Relaxed structures from a DFT study of a regular Si-O bond near the interface of SiO2 on the polar faces of GaN

They can include metastable forms and reference structures, such as a clean host or a free molecule. Learned potentials proposed many of the starting structures, and made any amorphous part.

A reaction's end (Ga79H8N75O73Si33), relaxed in r2SCAN:
268
Lattice="11.4786 0 0 -0.4415 11.4701 0 0.483 -0.349 25.1699" pbc="T T T"
N 2.295 8.856 0.437
N 8.451 7.211 0.511
N 4.586 11.121 0.604
N 9.372 4.191 0.699
N 6.24 4.889 0.744
N 3.214 5.741 0.717
N 0.109 6.489 0.715
N 5.403 8.019 0.688
N 1.879 0.469 0.846
N 1.001 3.476 0.848
N 10.701 9.571 0.825
N 7.713 10.363 0.843
N 10.306 1.196 0.906
N 7.188 1.933 0.897
N 4.101 2.73 0.965
Ga 4.064 9.355 1.22
Ga 3.709 0.89 1.35
Ga 8.005 5.441 1.268
Ga 1.872 7.07 1.266
Ga 10.245 7.743 1.255
Ga 7.19 8.557 1.327
Ga 1.021 10.097 1.318
Ga 6.75 0.121 1.387
Ga 8.968 2.439 1.437
Ga 2.754 4.004 1.437
Ga 11.113 4.747 1.361
Ga 4.989 6.21 1.373
Ga 0.556 1.711 1.5
Ga 5.871 3.194 1.525
Ga 9.446 10.897 1.495
N 1.888 7.053 3.249
N 10.241 7.782 3.244
N 4.082 9.324 3.22
N 6.742 0.127 3.346
N 3.669 0.897 3.331
N 11.137 4.73 3.319
N 8.05 5.502 3.257
N 4.977 6.263 3.313
N 7.18 8.543 3.279
N 1.012 10.077 3.28
N 0.574 1.684 3.42
N 8.942 2.444 3.389
N 5.859 3.197 3.438
N 2.756 3.984 3.369
N 9.408 10.852 3.418
Ga 3.206 5.777 3.948
Ga 0.11 6.529 3.904
Ga 8.497 7.268 3.937
Ga 5.404 8.056 3.923
Ga 2.339 8.822 3.931
Ga 10.733 9.547 3.947
Ga 1.903 0.383 3.966
Ga 10.279 1.176 4.026
Ga 7.181 1.906 4.011
Ga 4.073 2.685 4.002
Ga 0.99 3.481 3.998
Ga 9.366 4.247 3.963
Ga 6.306 5.004 3.981
Ga 7.626 10.322 3.972
Ga 4.534 11.086 3.961
N 1.887 0.384 5.92
N 7.166 1.918 5.947
N 0.989 3.465 5.929
N 9.363 4.248 5.914
N 6.296 5.006 5.928
N 3.22 5.766 5.895
N 0.118 6.526 5.877
N 8.497 7.28 5.901
N 5.417 8.054 5.896
N 2.342 8.832 5.893
N 10.74 9.56 5.901
N 7.627 10.326 5.928
N 4.537 11.093 5.926
N 10.278 1.166 5.972
N 4.068 2.696 5.953
Ga 8.931 2.455 6.539
Ga 11.139 4.735 6.532
Ga 1.898 7.042 6.505
Ga 10.262 7.794 6.537
Ga 9.407 10.822 6.548
Ga 6.747 0.131 6.571
Ga 3.643 0.895 6.558
Ga 0.587 1.675 6.568
Ga 5.849 3.219 6.556
Ga 2.742 3.998 6.557
Ga 8.046 5.512 6.592
Ga 4.975 6.275 6.572
Ga 7.179 8.55 6.571
Ga 4.104 9.314 6.575
Ga 1.008 10.083 6.577
N 1.923 7.046 8.434
N 6.757 0.137 8.529
N 3.637 0.9 8.511
N 0.6 1.668 8.525
N 8.914 2.453 8.467
N 5.837 3.227 8.503
N 2.712 4.011 8.498
N 11.134 4.715 8.476
N 4.982 6.273 8.537
N 10.256 7.798 8.492
N 7.19 8.557 8.537
N 9.428 10.81 8.498
N 8.026 5.51 8.556
N 4.12 9.314 8.55
N 1.01 10.091 8.556
Ga 10.262 1.173 9.018
Ga 0.153 6.521 9.001
Ga 7.157 1.948 9.133
Ga 4.043 2.728 9.066
Ga 9.366 4.221 9.131
Ga 2.328 8.795 9.148
Ga 4.539 11.13 9.132
Ga 1.901 0.396 9.232
Ga 0.969 3.459 9.187
Ga 6.258 4.983 9.237
Ga 3.207 5.773 9.179
Ga 8.505 7.285 9.2
Ga 5.453 8.027 9.21
Ga 10.741 9.543 9.21
Ga 7.667 10.34 9.172
N 10.226 1.185 10.895
N 0.22 6.523 10.866
N 3.98 2.761 10.95
N 7.119 1.957 11.082
N 9.35 4.208 11.07
N 3.221 5.768 11.103
N 2.366 8.8 11.099
N 7.734 10.368 11.12
N 4.529 11.15 11.117
N 0.894 3.431 11.211
N 6.211 4.954 11.247
N 8.504 7.274 11.177
N 5.48 8.051 11.233
N 1.923 0.407 11.29
N 10.786 9.488 11.254
Ga 4.122 9.339 11.491
Ga 11.1 4.844 11.604
Ga 6.794 0.162 11.705
Ga 3.742 1.05 11.745
Ga 0.427 1.575 11.709
Ga 8.915 2.418 11.666
Ga 5.714 3.121 11.727
Ga 10.345 7.596 11.671
Ga 9.532 10.909 11.682
Ga 2.711 4.002 11.795
Ga 8.01 5.452 11.765
Ga 1.887 6.999 11.79
Ga 7.266 8.62 11.894
Ga 1.09 10.036 11.927
Ga 4.912 6.263 11.957
O 10.626 6.045 13.055
O 10.964 0.339 13.188
O 4.877 2.049 13.209
H 2.718 3.95 13.319
H 1.667 6.932 13.297
O 8.938 2.001 13.431
O 6.654 -0.138 13.451
O 8.168 5.332 13.556
O 7.399 8.952 13.688
O 1.459 9.783 13.678
O 4.823 6.338 13.784
Si 9.592 5.593 14.239
Si 9.827 0.942 14.254
Si 7.077 10.374 14.409
Si 4.959 2.442 14.809
O 3.222 8.101 14.84
O 8.508 11.131 14.751
O 6.078 3.638 14.861
Si 2.402 9.494 14.938
O 10.106 4.257 14.963
O 3.545 10.659 14.963
Si 3.955 6.683 15.103
O 3.518 2.965 15.319
O 2.813 5.529 15.329
O 9.63 6.843 15.269
O 10.591 1.699 15.462
O 0.969 3.556 15.649
O 6.108 10.264 15.718
O 5.413 1.218 15.753
Si 10.889 3.23 15.927
Si 2.485 4.058 15.919
O 7.385 5.846 16.03
Si 4.736 11.094 15.98
H 1.592 0.933 16.069
Si 6.787 4.319 16.154
O 1.571 9.486 16.314
Si 8.53 6.954 16.437
O 4.804 6.807 16.521
H 2.073 0.864 16.629
O 7.905 3.295 16.705
O 8.199 8.533 16.655
O 10.532 9.859 16.853
O 5.621 4.453 17.281
O 10.356 3.366 17.468
O 2.6 4.121 17.508
Si 0.518 9.547 17.512
Si 9.048 9.653 17.484
O 4.231 10.8 17.488
O 8.149 10.986 17.672
Si 5.277 5.947 17.837
O 9.126 6.478 17.864
Si 8.826 3.211 18.045
O 0.515 8.121 18.3
O 0.949 10.732 18.551
O 6.607 6.437 18.675
O 8.582 1.827 18.826
Si 2.757 4.864 18.915
O 4.062 5.832 18.892
Si 4.896 -0.194 19.02
Si 8.033 0.318 18.984
O 9.392 9.195 19.008
O 6.442 0.253 19.129
O 8.359 4.371 19.088
Si 8.14 5.98 19.056
O 1.469 5.785 19.241
O 4.017 1.147 19.28
Si 0.992 7.286 19.609
O 2.946 3.65 19.942
O 4.046 10.032 20.005
Si 1.219 -0.15 20.06
O 1.655 1.4 20.242
O 2.258 8.061 20.245
Si 3.14 2.09 20.276
O 8.172 11.086 20.333
Si 9.448 10.102 20.358
O 8.598 6.63 20.454
O 10.72 11.091 20.483
O 11.233 7.126 20.663
Si 2.885 9.38 20.947
O 1.719 10.494 21.077
Si 9.769 7.364 21.301
O 9.485 8.952 21.478
O 3.949 2.178 21.67
O 5.348 0.029 22.329
O 3.254 8.926 22.471
Si 4.829 1.467 22.803
O 9.656 6.75 22.823
O 5.732 8.957 23.406
O 4.915 4.465 23.505
O 11.058 4.588 23.538
O 1.124 7.644 23.502
O 6.044 2.232 23.568
O 9.776 2.226 23.615
O 8.359 4.41 23.629
O 2.323 5.038 23.56
O 1.118 1.186 23.724
O 6.971 6.56 23.655
O 7.785 -0.247 23.801
O 4.273 6.907 23.8
O 8.319 8.636 23.828
Si 2.291 8.698 23.778
Ga 5.598 10.696 23.78
O 9.91 10.651 23.823
Ga 0.758 5.897 23.924
Si 8.525 7.05 23.941
O 1.638 10.195 23.872
O 3.699 1.025 23.95
Si 9.787 3.766 24.043
Ga 6.6 3.999 23.964
Ga 10.853 0.892 24.101
Si 3.772 5.379 24.09
Si 5.732 7.557 24.087
Si 8.443 10.17 24.241
Si 2.308 0.275 24.254
H 7.642 1.551 25.04
H 1.494 3.074 24.994
H 11.129 9.343 24.978
H 4.663 2.406 25.12

A reaction's end (Ga79H8N75O73Si33), relaxed in r2SCAN:
268
Lattice="11.4786 0 0 -0.4415 11.4701 0 0.483 -0.349 25.1699" pbc="T T T"
N 2.293 8.853 0.446
N 8.449 7.206 0.521
N 4.584 11.117 0.614
N 9.371 4.186 0.71
N 3.213 5.737 0.727
N 0.108 6.484 0.725
N 5.401 8.014 0.697
N 6.24 4.884 0.756
N 10.699 9.566 0.836
N 1.877 0.464 0.857
N 10.304 1.192 0.917
N 7.187 1.928 0.908
N 0.999 3.472 0.859
N 7.711 10.358 0.854
N 4.1 2.726 0.977
Ga 4.063 9.351 1.229
Ga 8.005 5.436 1.279
Ga 1.87 7.066 1.275
Ga 10.243 7.738 1.265
Ga 7.188 8.552 1.337
Ga 1.018 10.092 1.329
Ga 6.748 0.116 1.398
Ga 3.708 0.886 1.36
Ga 8.966 2.435 1.448
Ga 2.752 4 1.447
Ga 11.112 4.743 1.372
Ga 4.988 6.205 1.383
Ga 0.554 1.707 1.512
Ga 5.869 3.189 1.536
Ga 9.444 10.892 1.505
N 4.081 9.317 3.23
N 3.667 0.89 3.341
N 11.135 4.723 3.33
N 8.048 5.495 3.268
N 4.976 6.256 3.324
N 1.887 7.046 3.259
N 10.239 7.775 3.254
N 7.179 8.536 3.29
N 1.01 10.07 3.291
N 6.741 0.12 3.357
N 0.572 1.677 3.431
N 8.94 2.437 3.4
N 5.857 3.191 3.45
N 2.755 3.977 3.38
N 9.406 10.845 3.428
Ga 0.109 6.522 3.915
Ga 8.495 7.26 3.948
Ga 5.403 8.049 3.934
Ga 2.338 8.815 3.94
Ga 1.901 0.376 3.976
Ga 10.277 1.169 4.036
Ga 7.179 1.9 4.022
Ga 4.072 2.678 4.013
Ga 0.989 3.474 4.008
Ga 9.364 4.24 3.975
Ga 6.305 4.996 3.993
Ga 3.205 5.77 3.959
Ga 10.731 9.539 3.957
Ga 7.625 10.314 3.983
Ga 4.533 11.079 3.971
N 1.885 0.375 5.93
N 0.988 3.457 5.94
N 9.361 4.239 5.926
N 6.294 4.996 5.94
N 3.22 5.757 5.905
N 0.117 6.516 5.888
N 8.495 7.271 5.911
N 5.416 8.044 5.907
N 2.341 8.822 5.902
N 10.737 9.55 5.91
N 7.625 10.317 5.939
N 4.536 11.084 5.935
N 10.276 1.157 5.982
N 7.164 1.909 5.959
N 4.067 2.687 5.964
Ga 11.138 4.725 6.543
Ga 1.897 7.031 6.514
Ga 10.26 7.784 6.548
Ga 6.745 0.122 6.582
Ga 3.642 0.886 6.568
Ga 0.585 1.666 6.577
Ga 8.929 2.446 6.552
Ga 5.848 3.21 6.57
Ga 2.741 3.988 6.569
Ga 8.044 5.503 6.605
Ga 4.974 6.266 6.584
Ga 7.178 8.54 6.582
Ga 4.103 9.305 6.584
Ga 1.006 10.073 6.583
Ga 9.405 10.813 6.558
N 1.922 7.033 8.442
N 6.755 0.126 8.54
N 3.635 0.89 8.519
N 0.598 1.657 8.533
N 8.912 2.442 8.48
N 5.835 3.216 8.518
N 2.711 3.999 8.511
N 11.133 4.702 8.488
N 4.981 6.262 8.549
N 10.253 7.785 8.502
N 7.189 8.546 8.549
N 9.425 10.8 8.509
N 8.024 5.497 8.57
N 4.119 9.304 8.56
N 1.007 10.077 8.559
Ga 10.261 1.162 9.031
Ga 0.152 6.509 9.01
Ga 7.156 1.936 9.147
Ga 4.04 2.715 9.08
Ga 9.364 4.208 9.144
Ga 4.536 11.12 9.142
Ga 1.898 0.381 9.235
Ga 0.969 3.447 9.199
Ga 3.207 5.761 9.191
Ga 8.503 7.272 9.213
Ga 5.452 8.016 9.221
Ga 2.327 8.782 9.152
Ga 10.739 9.53 9.217
Ga 7.665 10.329 9.182
Ga 6.256 4.972 9.253
N 10.228 1.173 10.909
N 0.22 6.508 10.875
N 3.977 2.746 10.966
N 7.118 1.945 11.097
N 9.35 4.194 11.084
N 3.221 5.755 11.115
N 2.367 8.784 11.102
N 7.73 10.356 11.13
N 4.525 11.14 11.129
N 0.897 3.417 11.225
N 8.501 7.259 11.192
N 5.479 8.041 11.245
N 1.918 0.387 11.276
N 6.21 4.943 11.267
N 10.783 9.473 11.257
Ga 4.12 9.328 11.498
Ga 11.1 4.83 11.615
Ga 6.791 0.149 11.718
Ga 0.433 1.559 11.716
Ga 8.915 2.404 11.683
Ga 5.712 3.107 11.744
Ga 10.344 7.582 11.679
Ga 9.528 10.893 11.693
Ga 3.73 1.034 11.755
Ga 2.712 3.99 11.81
Ga 8.01 5.438 11.784
Ga 1.887 6.987 11.799
Ga 7.265 8.608 11.907
Ga 1.088 10.02 11.92
Ga 4.909 6.255 11.971
O 10.631 6.035 13.065
O 10.931 0.291 13.2
O 4.879 2.051 13.229
H 2.727 3.949 13.336
H 1.671 6.929 13.307
O 8.934 1.986 13.449
O 6.646 -0.16 13.463
O 8.181 5.307 13.576
O 7.405 8.94 13.7
O 1.475 9.786 13.672
O 4.811 6.353 13.799
H 1.742 0.896 14.055
H 1.992 1.588 14.189
Si 9.816 0.92 14.271
Si 9.606 5.578 14.254
Si 7.07 10.357 14.425
Si 4.974 2.438 14.829
O 8.488 11.125 14.788
O 6.083 3.641 14.879
O 3.197 8.097 14.883
Si 2.398 9.502 14.949
O 10.14 4.247 14.974
O 3.545 10.662 14.979
Si 3.947 6.683 15.124
O 2.814 5.516 15.344
O 9.636 6.831 15.281
O 3.538 2.954 15.367
O 10.598 1.679 15.468
O 0.992 3.515 15.686
O 6.097 10.239 15.732
O 5.438 1.21 15.763
Si 10.903 3.205 15.94
Si 2.498 4.051 15.951
O 7.384 5.851 16.043
Si 4.739 11.09 15.997
Si 6.791 4.324 16.171
O 1.549 9.543 16.313
Si 8.535 6.955 16.446
O 4.8 6.803 16.54
O 7.914 3.303 16.716
O 8.203 8.533 16.66
O 10.518 9.881 16.869
O 5.628 4.455 17.301
O 10.364 3.349 17.48
O 2.609 4.131 17.537
Si 0.509 9.586 17.522
Si 9.035 9.66 17.497
O 4.233 10.811 17.506
O 8.125 10.984 17.69
Si 5.282 5.948 17.856
O 9.133 6.482 17.874
Si 8.833 3.21 18.058
O 0.525 8.161 18.315
O 0.939 10.786 18.545
O 6.615 6.439 18.688
O 8.582 1.829 18.84
Si 2.76 4.88 18.941
O 4.072 5.839 18.918
Si 4.889 -0.176 19.037
Si 8.023 0.324 19.002
O 9.382 9.199 19.02
O 8.373 4.374 19.099
Si 8.148 5.982 19.067
O 6.433 0.274 19.154
O 1.471 5.809 19.244
O 4.005 1.162 19.297
Si 0.995 7.309 19.616
O 2.939 3.668 19.974
O 4.045 10.048 20.021
Si 1.212 -0.129 20.068
O 1.647 1.419 20.27
Si 3.134 2.105 20.298
O 2.264 8.071 20.259
O 8.165 11.09 20.349
Si 9.443 10.108 20.369
O 8.603 6.634 20.465
O 10.714 11.097 20.489
O 11.235 7.143 20.668
Si 2.883 9.393 20.96
O 1.71 10.502 21.076
Si 9.772 7.371 21.312
O 9.483 8.958 21.491
O 3.948 2.185 21.689
O 5.348 0.031 22.34
O 3.25 8.94 22.484
Si 4.828 1.467 22.818
O 9.66 6.753 22.832
O 5.732 8.954 23.415
O 4.916 4.465 23.515
O 11.057 4.586 23.548
O 1.126 7.64 23.51
O 6.043 2.23 23.585
O 9.774 2.223 23.625
O 8.359 4.41 23.639
O 2.323 5.034 23.569
O 1.116 1.185 23.737
O 6.97 6.557 23.663
O 7.784 -0.251 23.811
O 4.271 6.905 23.808
O 8.318 8.632 23.839
Si 2.287 8.698 23.788
O 9.908 10.648 23.834
Ga 5.596 10.693 23.79
Ga 0.758 5.893 23.934
Si 8.525 7.046 23.95
O 1.627 10.192 23.884
O 3.696 1.02 23.962
Ga 6.6 3.998 23.976
Ga 10.851 0.889 24.113
Si 9.786 3.763 24.054
Si 3.772 5.376 24.099
Si 5.731 7.553 24.096
Si 2.304 0.272 24.266
Si 8.441 10.166 24.252
H 1.493 3.069 25.005
H 11.127 9.339 24.989
H 7.64 1.547 25.052
H 4.663 2.401 25.131

A reaction's end (Ga79H8N75O73Si33), relaxed in r2SCAN:
268
Lattice="11.4786 0 0 -0.4415 11.4701 0 0.483 -0.349 25.1699" pbc="T T T"
N 2.306 8.837 0.438
N 8.461 7.188 0.504
N 4.594 11.104 0.611
N 9.385 4.17 0.701
N 3.225 5.718 0.72
N 0.123 6.467 0.72
N 5.41 7.996 0.689
N 1.89 0.451 0.849
N 6.252 4.866 0.751
N 10.711 9.55 0.829
N 10.315 1.177 0.912
N 7.2 1.912 0.905
N 1.012 3.455 0.854
N 7.72 10.343 0.851
N 4.113 2.708 0.974
Ga 4.074 9.335 1.222
Ga 8.018 5.418 1.271
Ga 1.884 7.049 1.27
Ga 10.255 7.72 1.255
Ga 7.199 8.533 1.325
Ga 1.031 10.077 1.321
Ga 6.758 0.101 1.398
Ga 3.718 0.869 1.361
Ga 8.979 2.419 1.444
Ga 2.765 3.981 1.445
Ga 11.125 4.725 1.37
Ga 5 6.187 1.377
Ga 0.565 1.689 1.507
Ga 5.883 3.171 1.534
Ga 9.456 10.875 1.498
N 10.254 7.751 3.244
N 4.093 9.295 3.221
N 3.679 0.868 3.339
N 11.148 4.697 3.328
N 8.062 5.467 3.26
N 4.988 6.23 3.317
N 1.901 7.022 3.252
N 7.191 8.511 3.279
N 1.024 10.049 3.284
N 6.753 0.1 3.357
N 0.584 1.654 3.426
N 8.955 2.414 3.395
N 5.871 3.167 3.448
N 2.767 3.953 3.378
N 9.42 10.822 3.421
Ga 0.123 6.496 3.907
Ga 8.509 7.232 3.934
Ga 5.413 8.024 3.923
Ga 2.351 8.791 3.932
Ga 10.744 9.515 3.95
Ga 1.912 0.355 3.975
Ga 10.29 1.146 4.033
Ga 7.197 1.879 4.024
Ga 4.087 2.655 4.013
Ga 1.001 3.447 4.01
Ga 9.376 4.212 3.978
Ga 6.319 4.973 3.99
Ga 3.218 5.745 3.956
Ga 7.638 10.29 3.976
Ga 4.543 11.055 3.965
N 1.896 0.353 5.93
N 1.001 3.42 5.943
N 9.373 4.199 5.933
N 6.309 4.968 5.938
N 3.232 5.726 5.903
N 0.133 6.482 5.878
N 8.509 7.231 5.893
N 5.423 8.012 5.894
N 2.357 8.792 5.894
N 10.751 9.52 5.903
N 7.637 10.286 5.931
N 4.544 11.055 5.928
N 10.291 1.126 5.977
N 7.188 1.886 5.962
N 4.085 2.659 5.965
Ga 11.151 4.692 6.54
Ga 1.91 7.003 6.509
Ga 10.272 7.748 6.531
Ga 6.754 0.097 6.567
Ga 3.655 0.858 6.567
Ga 0.588 1.632 6.594
Ga 8.956 2.404 6.577
Ga 5.867 3.182 6.57
Ga 2.754 3.957 6.567
Ga 8.06 5.469 6.606
Ga 4.987 6.235 6.581
Ga 7.19 8.499 6.555
Ga 4.118 9.275 6.579
Ga 1.024 10.046 6.571
Ga 9.42 10.786 6.555
N 1.934 7.003 8.44
N 6.758 0.105 8.518
N 3.65 0.859 8.522
N 8.955 2.383 8.517
N 5.857 3.185 8.52
N 2.724 3.964 8.509
N 11.146 4.664 8.481
N 4.992 6.223 8.548
N 10.264 7.736 8.478
N 7.197 8.485 8.508
N 1.037 10.053 8.539
N 9.436 10.759 8.501
N 0.596 1.617 8.558
N 8.042 5.455 8.575
N 4.138 9.271 8.561
Ga 0.162 6.468 9.001
Ga 10.281 1.085 9.124
Ga 7.18 1.905 9.149
Ga 4.06 2.686 9.076
Ga 2.341 8.754 9.144
Ga 7.654 10.275 9.119
Ga 4.553 11.089 9.139
Ga 1.912 0.355 9.236
Ga 0.979 3.415 9.199
Ga 9.384 4.168 9.154
Ga 3.217 5.728 9.187
Ga 8.515 7.238 9.207
Ga 5.472 7.976 9.214
Ga 10.764 9.484 9.177
Ga 6.271 4.94 9.26
N 0.232 6.45 10.866
N 10.265 1.033 11.041
N 4.002 2.717 10.962
N 7.658 10.275 11.018
N 7.155 1.92 11.1
N 9.367 4.146 11.095
N 3.228 5.723 11.114
N 2.39 8.754 11.107
N 10.843 9.401 11.146
N 4.545 11.107 11.148
N 0.907 3.391 11.215
N 8.512 7.232 11.197
N 5.491 7.993 11.242
N 1.939 0.369 11.29
N 6.222 4.916 11.281
Ga 4.146 9.287 11.485
Ga 11.106 4.796 11.631
Ga 10.368 7.555 11.645
Ga 6.825 0.106 11.675
Ga 3.752 1.007 11.745
Ga 8.955 2.343 11.702
Ga 9.439 10.69 11.716
Ga 0.475 1.562 11.754
Ga 5.737 3.076 11.751
Ga 2.725 3.957 11.802
Ga 8.03 5.403 11.791
Ga 1.889 6.95 11.785
Ga 7.264 8.592 11.914
Ga 1.098 9.982 11.866
Ga 4.912 6.228 11.975
O 10.639 6.028 13.075
O 4.877 2.088 13.247
H 9.526 10.406 13.201
H 2.705 3.919 13.329
H 1.636 6.958 13.289
O 6.866 0.07 13.453
O 9.155 2.103 13.491
O 8.19 5.3 13.588
O 11.432 0.887 13.66
O 7.37 9.06 13.696
O 1.389 9.978 13.69
O 4.741 6.41 13.798
H 0.56 0.206 14.011
Si 9.597 5.641 14.276
Si 7.162 10.502 14.426
Si 9.883 1.105 14.487
Si 4.938 2.509 14.838
O 3.081 8.151 14.831
O 9.011 -0.2 14.926
O 6.04 3.718 14.905
Si 2.363 9.597 14.932
O 3.569 10.7 14.947
O 10.133 4.39 15.12
Si 3.856 6.746 15.107
O 9.57 6.951 15.237
O 3.479 3.002 15.348
O 2.739 5.563 15.335
O 6.134 10.373 15.694
O 5.394 1.287 15.781
O 10.408 1.841 15.819
O 0.944 3.56 15.825
Si 2.466 4.1 15.977
O 7.313 5.981 16.009
Si 4.749 11.158 15.981
Si 10.848 3.373 16.14
Si 6.749 4.443 16.176
O 1.538 9.683 16.307
Si 8.485 7.063 16.422
O 4.689 6.907 16.531
O 8.195 8.648 16.67
O 7.885 3.454 16.759
O 10.516 9.984 16.87
O 5.586 4.587 17.302
Si 0.501 9.662 17.527
Si 9.032 9.771 17.508
O 4.248 10.848 17.488
O 2.67 4.199 17.553
O 10.306 3.599 17.666
O 8.129 11.097 17.72
Si 5.216 6.077 17.848
O 9.061 6.55 17.85
Si 8.75 3.363 18.14
O 0.521 8.206 18.261
O 0.931 10.829 18.581
O 6.546 6.614 18.654
O 8.513 1.953 18.877
O 4.041 5.943 18.947
Si 4.878 -0.129 19.022
Si 8.008 0.425 19.029
Si 2.758 4.946 18.962
O 9.397 9.308 19.027
Si 8.06 6.12 19.06
O 6.418 0.325 19.171
O 8.216 4.507 19.166
O 1.446 5.856 19.238
O 3.99 1.212 19.264
Si 0.964 7.363 19.584
O 2.95 3.73 19.992
O 4.021 10.094 20
Si 1.216 -0.066 20.1
O 2.219 8.14 20.233
O 1.658 1.482 20.282
Si 3.149 2.158 20.292
O 8.612 -0.276 20.368
O 8.533 6.79 20.441
Si 9.443 10.203 20.389
O 10.718 11.184 20.53
O 11.187 7.213 20.615
Si 2.87 9.436 20.951
O 1.719 10.565 21.105
Si 9.74 7.454 21.292
O 9.48 9.043 21.502
O 3.988 2.202 21.669
O 5.355 0.026 22.337
O 3.252 8.939 22.459
Si 4.841 1.466 22.808
O 9.647 6.775 22.788
O 5.724 8.945 23.414
O 4.931 4.458 23.505
O 11.054 4.597 23.534
O 1.144 7.624 23.496
O 6.056 2.221 23.583
O 9.789 2.219 23.612
O 8.371 4.41 23.635
O 2.333 5.011 23.564
O 6.97 6.545 23.649
O 1.121 1.169 23.729
O 7.791 -0.263 23.806
O 4.269 6.895 23.8
O 8.309 8.62 23.84
Si 2.304 8.685 23.775
O 9.914 10.636 23.839
Ga 5.602 10.686 23.786
O 3.698 1.024 23.943
Ga 0.774 5.881 23.929
Si 8.526 7.032 23.931
O 1.644 10.178 23.882
Si 9.798 3.757 24.046
Ga 6.612 3.989 23.972
Ga 10.857 0.878 24.109
Si 3.781 5.361 24.092
Si 5.733 7.541 24.088
Si 2.315 0.261 24.257
Si 8.446 10.153 24.251
H 7.651 1.53 25.049
H 1.508 3.052 25.001
H 11.139 9.324 24.982
H 4.676 2.382 25.129
